Relaxed structures: Fm-3m Rh2P(100) on Fm-3m MgO(100)

5 cells of Rh2P(100) on 9 of MgO(100), with [031] along [011]; the film is strained by +2.1% and +2.1% in the plane and −0.6% along its normal. The learned potential PET-MAD placed the film on the substrate, for up to three pairs of terminations. DFT then relaxed up to 6 Å on each side of the interface, with the rest of the substrate held and the rest of the film rigid, and the same atoms of each slab alone.

The interface (81 Mg, 81 O, 25 P and 50 Rh atoms), relaxed in r2SCAN+rVV10:
237
Lattice="8.8772 0 0 0 8.8772 0 0 0 44.8" pbc="T T F"
Mg 2.956 0 6.889
Mg 5.915 0 6.889
Mg 8.875 0 6.889
O 1.477 1.479 6.873
O 4.436 1.479 6.873
O 7.396 1.479 6.873
Mg 2.956 2.959 6.889
Mg 5.915 2.959 6.889
Mg 8.875 2.959 6.889
O 1.477 4.438 6.873
O 4.436 4.438 6.873
O 7.396 4.438 6.873
Mg 2.956 5.918 6.889
Mg 5.915 5.918 6.889
Mg 8.875 5.918 6.889
O 1.477 7.397 6.873
O 4.436 7.397 6.873
O 7.396 7.397 6.873
O 2.956 -0.001 8.996
O 5.915 -0.001 8.996
O 8.874 -0.001 8.996
Mg 1.477 1.479 8.978
Mg 4.436 1.479 8.978
Mg 7.395 1.479 8.978
O 2.956 2.958 8.996
O 5.915 2.958 8.996
O 8.874 2.958 8.996
Mg 1.477 4.439 8.978
Mg 4.436 4.439 8.978
Mg 7.395 4.439 8.978
O 2.956 5.918 8.996
O 5.915 5.918 8.996
O 8.874 5.918 8.996
Mg 1.477 7.397 8.978
Mg 4.436 7.397 8.978
Mg 7.395 7.397 8.978
Mg 2.957 0 11.072
Mg 5.916 0 11.072
Mg 8.875 0 11.072
O 1.478 1.479 11.09
O 4.437 1.479 11.09
O 7.396 1.479 11.09
Mg 2.957 2.959 11.072
Mg 5.916 2.959 11.072
Mg 8.875 2.959 11.072
O 1.478 4.438 11.09
O 4.437 4.438 11.09
O 7.396 4.438 11.09
Mg 2.957 5.918 11.072
Mg 5.916 5.918 11.072
Mg 8.875 5.918 11.072
O 1.478 7.397 11.09
O 4.437 7.397 11.09
O 7.396 7.397 11.09
O 0 0 13.172
O 2.959 0 13.172
O 5.918 0 13.172
Mg 1.48 1.48 13.172
Mg 4.439 1.48 13.172
Mg 7.398 1.48 13.172
O 0 2.959 13.172
O 2.959 2.959 13.172
O 5.918 2.959 13.172
Mg 1.48 4.439 13.172
Mg 4.439 4.439 13.172
Mg 7.398 4.439 13.172
O 0 5.918 13.172
O 2.959 5.918 13.172
O 5.918 5.918 13.172
Mg 1.48 7.398 13.172
Mg 4.439 7.398 13.172
Mg 7.398 7.398 13.172
Mg 0 0 15.264
Mg 2.959 0 15.264
Mg 5.918 0 15.264
O 1.48 1.48 15.264
O 4.439 1.48 15.264
O 7.398 1.48 15.264
Mg 0 2.959 15.264
Mg 2.959 2.959 15.264
Mg 5.918 2.959 15.264
O 1.48 4.439 15.264
O 4.439 4.439 15.264
O 7.398 4.439 15.264
Mg 0 5.918 15.264
Mg 2.959 5.918 15.264
Mg 5.918 5.918 15.264
O 1.48 7.398 15.264
O 4.439 7.398 15.264
O 7.398 7.398 15.264
O 0 0 17.357
O 2.959 0 17.357
O 5.918 0 17.357
Mg 1.48 1.48 17.357
Mg 4.439 1.48 17.357
Mg 7.398 1.48 17.357
O 0 2.959 17.357
O 2.959 2.959 17.357
O 5.918 2.959 17.357
Mg 1.48 4.439 17.357
Mg 4.439 4.439 17.357
Mg 7.398 4.439 17.357
O 0 5.918 17.357
O 2.959 5.918 17.357
O 5.918 5.918 17.357
Mg 1.48 7.398 17.357
Mg 4.439 7.398 17.357
Mg 7.398 7.398 17.357
Mg 0 0 19.456
Mg 2.961 0.004 19.456
O 1.476 1.484 19.457
O 4.435 1.481 19.454
O 7.394 1.478 19.455
Mg 2.957 2.964 19.458
Mg 5.913 2.958 19.456
Mg 8.873 2.961 19.458
O 1.48 4.441 19.457
O 4.439 4.439 19.455
O 7.397 4.436 19.457
Mg 0.004 5.916 19.458
Mg 2.965 5.919 19.456
Mg 5.921 5.913 19.458
O 1.484 7.399 19.455
O 4.443 7.396 19.454
O 7.401 7.393 19.457
Mg 5.917 8.874 19.456
O 0 0 21.548
Mg 7.378 1.466 21.545
Mg 1.501 7.412 21.544
O 2.964 0.01 21.551
Mg 1.474 1.503 21.558
Mg 4.415 1.486 21.553
O 5.901 2.948 21.559
O 2.949 2.979 21.561
O 8.857 2.966 21.561
Mg 1.488 4.444 21.561
Mg 4.439 4.439 21.561
Mg 7.39 4.433 21.561
O 0.021 5.911 21.56
O 2.977 5.929 21.559
O 5.93 5.9 21.562
Mg 4.464 7.393 21.554
Mg 7.405 7.374 21.558
O 5.915 8.868 21.552
O 7.332 1.429 23.646
O 1.423 1.533 23.631
O 7.457 7.344 23.634
O 1.547 7.447 23.642
Mg 0.003 8.874 23.626
Mg 2.963 0.042 23.66
O 4.377 1.488 23.653
Mg 5.859 2.911 23.654
Mg 8.805 2.936 23.661
O 4.439 4.44 23.664
O 7.381 4.381 23.677
O 1.498 4.496 23.679
Mg 0.073 5.937 23.657
Mg 3.019 5.969 23.653
O 4.503 7.392 23.654
Mg 5.916 8.838 23.66
Mg 2.908 2.992 23.756
Mg 5.971 5.887 23.761
Rh 4.439 4.445 25.947
Rh 6.58 1.186 25.982
Rh 3.79 1.533 25.994
Rh 1.052 2.481 26.049
Rh 7.188 3.828 25.96
Rh 1.694 5.076 25.962
Rh 7.845 6.434 26.045
Rh 5.084 7.359 25.994
Rh 2.286 7.719 25.984
Rh 8.872 0.028 26.252
P 5.386 2.752 27.241
P 3.491 6.147 27.239
P 1.931 0.832 27.299
P -0.001 4.454 27.317
P 6.945 8.069 27.297
Rh 6.21 0.918 28.644
Rh 3.579 1.788 28.646
Rh 7.109 3.561 28.636
Rh 4.439 4.451 28.633
Rh 1.77 5.341 28.637
Rh 5.301 7.114 28.646
Rh 2.671 7.983 28.644
Rh 0.904 2.678 28.662
Rh 7.975 6.226 28.66
Rh 0.002 0.01 28.756
P 4.441 0.012 30.023
P 7.998 1.797 30.024
P 2.666 3.56 30.012
P 6.215 5.342 30.011
P 0.883 7.104 30.025
Rh 0.002 0.012 31.364
Rh 6.216 0.9 31.364
Rh 3.553 1.788 31.364
Rh 0.89 2.675 31.364
Rh 7.104 3.563 31.364
Rh 4.441 4.451 31.364
Rh 1.778 5.339 31.364
Rh 7.992 6.226 31.364
Rh 5.329 7.114 31.364
Rh 2.665 8.002 31.364
P 1.778 0.9 32.73
P 5.329 2.675 32.73
P 0.002 4.451 32.73
P 3.553 6.226 32.73
P 7.104 8.002 32.73
Rh 0.002 0.011 34.083
Rh 6.216 0.899 34.083
Rh 3.552 1.786 34.083
Rh 0.889 2.675 34.083
Rh 7.103 3.562 34.083
Rh 4.44 4.45 34.083
Rh 1.777 5.337 34.083
Rh 7.991 6.226 34.083
Rh 5.328 7.112 34.083
Rh 2.665 8.001 34.083
P 4.442 0.013 35.417
P 7.993 1.789 35.417
P 2.666 3.564 35.417
P 6.217 5.34 35.417
P 0.891 7.115 35.417
Rh 0.006 0.014 36.809
Rh 6.22 0.902 36.808
Rh 3.557 1.79 36.809
Rh 0.894 2.678 36.808
Rh 7.108 3.565 36.809
Rh 4.444 4.453 36.808
Rh 1.782 5.341 36.809
Rh 7.995 6.228 36.808
Rh 5.333 7.116 36.809
Rh 2.669 8.004 36.808
P 1.782 0.901 37.961
P 5.332 2.677 37.961
P 0.006 4.452 37.961
P 3.557 6.228 37.961
P 7.108 8.003 37.961

The strained slab of Fm-3m Rh2P(100) alone (25 P and 50 Rh atoms), relaxed in r2SCAN+rVV10:
75
Lattice="8.8772 0 0 0 8.8772 0 0 0 25.6" pbc="T T F"
Rh 0.01 0.017 6.83
Rh 6.225 0.904 6.83
Rh 3.562 1.794 6.83
Rh 0.897 2.681 6.83
Rh 7.112 3.568 6.83
Rh 4.45 4.455 6.83
Rh 1.785 5.344 6.83
Rh 7.999 6.231 6.83
Rh 5.336 7.12 6.83
Rh 2.673 8.007 6.83
P 1.785 0.904 8.068
P 5.336 2.679 8.069
P 0.009 4.455 8.069
P 3.56 6.23 8.069
P 7.111 8.005 8.069
Rh 0.009 0.015 9.465
Rh 6.222 0.902 9.465
Rh 3.559 1.79 9.465
Rh 0.896 2.678 9.465
Rh 7.11 3.565 9.465
Rh 4.447 4.453 9.465
Rh 1.784 5.341 9.465
Rh 7.998 6.229 9.465
Rh 5.335 7.116 9.465
Rh 2.671 8.004 9.465
P 4.447 0.014 10.815
P 7.998 1.79 10.815
P 2.671 3.565 10.815
P 6.222 5.34 10.815
P 0.896 7.116 10.815
Rh 0.008 0.014 12.162
Rh 6.222 0.902 12.162
Rh 3.559 1.789 12.162
Rh 0.896 2.677 12.162
Rh 7.11 3.565 12.162
Rh 4.447 4.452 12.162
Rh 1.784 5.34 12.162
Rh 7.998 6.228 12.162
Rh 5.335 7.116 12.162
Rh 2.671 8.003 12.162
P 1.784 0.902 13.529
P 5.335 2.677 13.529
P 0.008 4.452 13.529
P 3.559 6.228 13.529
P 7.11 8.003 13.529
Rh 0.007 0.012 14.882
Rh 6.221 0.901 14.881
Rh 3.558 1.788 14.882
Rh 0.895 2.676 14.881
Rh 7.109 3.563 14.882
Rh 4.446 4.452 14.881
Rh 1.783 5.339 14.882
Rh 7.997 6.227 14.881
Rh 5.334 7.114 14.882
Rh 2.671 8.003 14.881
P 4.448 0.015 16.215
P 7.998 1.79 16.215
P 2.672 3.566 16.215
P 6.223 5.341 16.215
P 0.897 7.117 16.215
Rh 0.012 0.016 17.607
Rh 6.226 0.904 17.607
Rh 3.563 1.791 17.607
Rh 0.899 2.679 17.607
Rh 7.114 3.567 17.607
Rh 4.45 4.455 17.607
Rh 1.787 5.342 17.607
Rh 8.001 6.23 17.607
Rh 5.338 7.118 17.607
Rh 2.675 8.005 17.607
P 1.787 0.903 18.76
P 5.338 2.679 18.76
P 0.012 4.454 18.76
P 3.563 6.229 18.76
P 7.114 8.005 18.76

The interface (81 Mg, 81 O, 25 P and 50 Rh atoms), relaxed in r2SCAN+rVV10:
237
Lattice="8.8772 0 0 0 8.8772 0 0 0 44.8" pbc="T T F"
Mg 2.956 0 6.601
Mg 5.915 0 6.601
Mg 8.875 0 6.601
O 1.477 1.479 6.585
O 4.436 1.479 6.585
O 7.396 1.479 6.585
Mg 2.956 2.959 6.601
Mg 5.915 2.959 6.601
Mg 8.875 2.959 6.601
O 1.477 4.438 6.585
O 4.436 4.438 6.585
O 7.396 4.438 6.585
Mg 2.956 5.918 6.601
Mg 5.915 5.918 6.601
Mg 8.875 5.918 6.601
O 1.477 7.397 6.585
O 4.436 7.397 6.585
O 7.396 7.397 6.585
O 2.956 -0.001 8.708
O 5.915 -0.001 8.708
O 8.874 -0.001 8.708
Mg 1.477 1.479 8.69
Mg 4.436 1.479 8.69
Mg 7.395 1.479 8.69
O 2.956 2.958 8.708
O 5.915 2.958 8.708
O 8.874 2.958 8.708
Mg 1.477 4.439 8.69
Mg 4.436 4.439 8.69
Mg 7.395 4.439 8.69
O 2.956 5.918 8.708
O 5.915 5.918 8.708
O 8.874 5.918 8.708
Mg 1.477 7.397 8.69
Mg 4.436 7.397 8.69
Mg 7.395 7.397 8.69
Mg 2.957 0 10.784
Mg 5.916 0 10.784
Mg 8.875 0 10.784
O 1.478 1.479 10.802
O 4.437 1.479 10.802
O 7.396 1.479 10.802
Mg 2.957 2.959 10.784
Mg 5.916 2.959 10.784
Mg 8.875 2.959 10.784
O 1.478 4.438 10.802
O 4.437 4.438 10.802
O 7.396 4.438 10.802
Mg 2.957 5.918 10.784
Mg 5.916 5.918 10.784
Mg 8.875 5.918 10.784
O 1.478 7.397 10.802
O 4.437 7.397 10.802
O 7.396 7.397 10.802
O 0 0 12.884
O 2.959 0 12.884
O 5.918 0 12.884
Mg 1.48 1.48 12.884
Mg 4.439 1.48 12.884
Mg 7.398 1.48 12.884
O 0 2.959 12.884
O 2.959 2.959 12.884
O 5.918 2.959 12.884
Mg 1.48 4.439 12.884
Mg 4.439 4.439 12.884
Mg 7.398 4.439 12.884
O 0 5.918 12.884
O 2.959 5.918 12.884
O 5.918 5.918 12.884
Mg 1.48 7.398 12.884
Mg 4.439 7.398 12.884
Mg 7.398 7.398 12.884
Mg 0 0 14.977
Mg 2.959 0 14.977
Mg 5.918 0 14.977
O 1.48 1.48 14.977
O 4.439 1.48 14.977
O 7.398 1.48 14.977
Mg 0 2.959 14.977
Mg 2.959 2.959 14.977
Mg 5.918 2.959 14.977
O 1.48 4.439 14.977
O 4.439 4.439 14.977
O 7.398 4.439 14.977
Mg 0 5.918 14.977
Mg 2.959 5.918 14.977
Mg 5.918 5.918 14.977
O 1.48 7.398 14.977
O 4.439 7.398 14.977
O 7.398 7.398 14.977
O 0 0 17.069
O 2.959 0 17.069
O 5.918 0 17.069
Mg 1.48 1.48 17.069
Mg 4.439 1.48 17.069
Mg 7.398 1.48 17.069
O 0 2.959 17.069
O 2.959 2.959 17.069
O 5.918 2.959 17.069
Mg 1.48 4.439 17.069
Mg 4.439 4.439 17.069
Mg 7.398 4.439 17.069
O 0 5.918 17.069
O 2.959 5.918 17.069
O 5.918 5.918 17.069
Mg 1.48 7.398 17.069
Mg 4.439 7.398 17.069
Mg 7.398 7.398 17.069
Mg 0 0.001 19.174
Mg 2.959 -0.001 19.175
Mg 5.918 0.001 19.173
O 1.478 1.479 19.171
O 4.44 1.479 19.172
O 7.398 1.479 19.172
Mg 2.959 2.96 19.174
Mg 5.919 2.96 19.175
Mg 8.876 2.96 19.174
O 1.478 4.44 19.172
O 4.44 4.441 19.172
O 7.398 4.441 19.172
Mg 0 5.919 19.174
Mg 2.959 5.92 19.175
Mg 5.918 5.919 19.174
O 1.478 7.398 19.172
O 4.44 7.398 19.172
O 7.398 7.399 19.171
O 2.959 0.001 21.271
Mg 1.481 1.48 21.277
Mg 4.439 1.481 21.278
Mg 7.398 1.481 21.284
O 0.001 2.96 21.272
O 2.957 2.96 21.268
O 5.919 2.961 21.269
Mg 1.479 4.439 21.278
Mg 4.438 4.44 21.278
Mg 7.397 4.441 21.284
O 2.958 5.919 21.271
O 5.925 5.927 21.28
O 8.87 5.926 21.281
Mg 1.48 7.398 21.285
Mg 4.439 7.399 21.283
Mg 7.398 7.4 21.27
O 5.925 8.873 21.279
O 8.872 8.873 21.28
Mg 0.016 0.015 23.386
Mg 5.905 0.021 23.384
O 1.48 1.487 23.385
O 4.433 1.48 23.375
O 7.403 1.475 23.383
Mg 2.964 2.961 23.37
Mg 5.923 2.964 23.376
Mg 8.868 2.958 23.378
O 1.484 4.437 23.383
O 4.437 4.436 23.374
O 7.395 4.449 23.384
Mg 0.013 5.908 23.387
Mg 2.956 5.924 23.378
Mg 5.903 5.905 23.386
O 1.474 7.396 23.386
O 4.447 7.404 23.383
Mg 2.964 8.87 23.377
O 7.398 7.402 23.472
P 7.418 7.614 26.126
P 2.105 0.517 26.184
P 5.646 2.301 26.189
P 0.32 4.058 26.185
P 3.863 5.842 26.188
Rh 6.529 0.5 27.292
Rh 3.865 1.405 27.32
Rh 1.205 2.297 27.316
Rh 7.423 3.177 27.324
Rh 4.761 4.065 27.323
Rh 2.1 4.959 27.318
Rh 8.314 5.849 27.288
Rh 5.657 6.725 27.292
Rh 2.983 7.623 27.322
Rh 0.307 8.508 27.285
P 8.307 1.39 28.722
P 2.979 3.18 28.735
P 6.542 4.971 28.724
P 1.193 6.738 28.721
P 4.771 8.501 28.724
Rh 6.535 0.52 30.05
Rh 0.322 8.507 30.048
Rh 3.871 1.403 30.057
Rh 1.203 2.294 30.057
Rh 7.42 3.18 30.054
Rh 4.761 4.068 30.057
Rh 2.097 4.961 30.056
Rh 8.31 5.842 30.05
Rh 5.644 6.732 30.052
Rh 2.983 7.62 30.053
P 2.095 0.518 31.416
P 5.646 2.293 31.416
P 0.32 4.069 31.416
P 3.871 5.844 31.416
P 7.422 7.62 31.416
Rh 6.534 0.518 32.782
Rh 3.871 1.406 32.782
Rh 1.208 2.293 32.782
Rh 7.422 3.181 32.782
Rh 4.758 4.069 32.782
Rh 2.095 4.957 32.782
Rh 8.309 5.844 32.782
Rh 5.646 6.732 32.782
Rh 2.983 7.62 32.782
Rh 0.32 8.508 32.782
P 8.31 1.407 34.145
P 2.983 3.182 34.145
P 6.534 4.958 34.145
P 1.208 6.733 34.145
P 4.759 8.509 34.145
Rh 6.534 0.518 35.486
Rh 3.871 1.406 35.485
Rh 1.208 2.293 35.486
Rh 7.422 3.181 35.485
Rh 4.759 4.069 35.486
Rh 2.096 4.957 35.485
Rh 8.31 5.844 35.486
Rh 5.647 6.732 35.485
Rh 2.983 7.62 35.486
Rh 0.321 8.508 35.485
P 2.1 0.522 36.904
P 5.651 2.297 36.904
P 0.324 4.072 36.904
P 3.875 5.848 36.904
P 7.426 7.623 36.904
Rh 6.54 0.519 38.103
Rh 3.878 1.409 38.103
Rh 1.214 2.295 38.103
Rh 7.429 3.184 38.103
Rh 4.765 4.07 38.103
Rh 2.103 4.959 38.103
Rh 8.316 5.846 38.103
Rh 5.653 6.735 38.103
Rh 2.989 7.621 38.103
Rh 0.327 8.51 38.103

The strained slab of Fm-3m Rh2P(100) alone (25 P and 50 Rh atoms), relaxed in r2SCAN+rVV10:
75
Lattice="8.8772 0 0 0 8.8772 0 0 0 25.6" pbc="T T F"
P 2.094 0.526 6.839
P 5.645 2.302 6.839
P 0.318 4.077 6.839
P 3.869 5.853 6.839
P 7.42 7.628 6.839
Rh 6.532 0.527 7.967
Rh 3.869 1.415 7.967
Rh 1.206 2.302 7.967
Rh 7.42 3.19 7.967
Rh 4.757 4.077 7.967
Rh 2.094 4.965 7.967
Rh 8.308 5.853 7.967
Rh 5.645 6.741 7.967
Rh 2.981 7.628 7.967
Rh 0.318 8.516 7.967
P 8.309 1.414 9.384
P 2.982 3.19 9.384
P 6.533 4.965 9.384
P 1.207 6.741 9.384
P 4.758 8.516 9.384
Rh 6.534 0.527 10.71
Rh 3.871 1.414 10.71
Rh 1.208 2.302 10.71
Rh 7.422 3.19 10.71
Rh 4.759 4.077 10.71
Rh 2.096 4.965 10.71
Rh 8.31 5.853 10.71
Rh 5.647 6.741 10.71
Rh 2.983 7.628 10.71
Rh 0.32 8.516 10.71
P 2.096 0.527 12.073
P 5.647 2.302 12.073
P 0.32 4.078 12.073
P 3.871 5.853 12.073
P 7.422 7.629 12.073
Rh 6.534 0.527 13.439
Rh 3.871 1.415 13.439
Rh 1.208 2.302 13.439
Rh 7.422 3.19 13.439
Rh 4.759 4.078 13.439
Rh 2.096 4.966 13.439
Rh 8.31 5.853 13.439
Rh 5.647 6.741 13.439
Rh 2.984 7.629 13.439
Rh 0.32 8.517 13.439
P 8.31 1.416 14.801
P 2.984 3.191 14.801
P 6.535 4.967 14.801
P 1.209 6.742 14.801
P 4.76 8.518 14.801
Rh 6.535 0.527 16.142
Rh 3.872 1.415 16.142
Rh 1.209 2.302 16.142
Rh 7.423 3.19 16.142
Rh 4.76 4.078 16.142
Rh 2.097 4.966 16.142
Rh 8.31 5.853 16.142
Rh 5.647 6.741 16.142
Rh 2.984 7.629 16.142
Rh 0.321 8.517 16.142
P 2.1 0.531 17.561
P 5.651 2.306 17.561
P 0.325 4.081 17.561
P 3.876 5.857 17.561
P 7.427 7.632 17.561
Rh 6.541 0.528 18.76
Rh 3.879 1.418 18.759
Rh 1.214 2.304 18.76
Rh 7.429 3.193 18.759
Rh 4.765 4.079 18.76
Rh 2.103 4.968 18.759
Rh 8.316 5.855 18.76
Rh 5.654 6.744 18.759
Rh 2.99 7.63 18.76
Rh 0.328 8.519 18.759
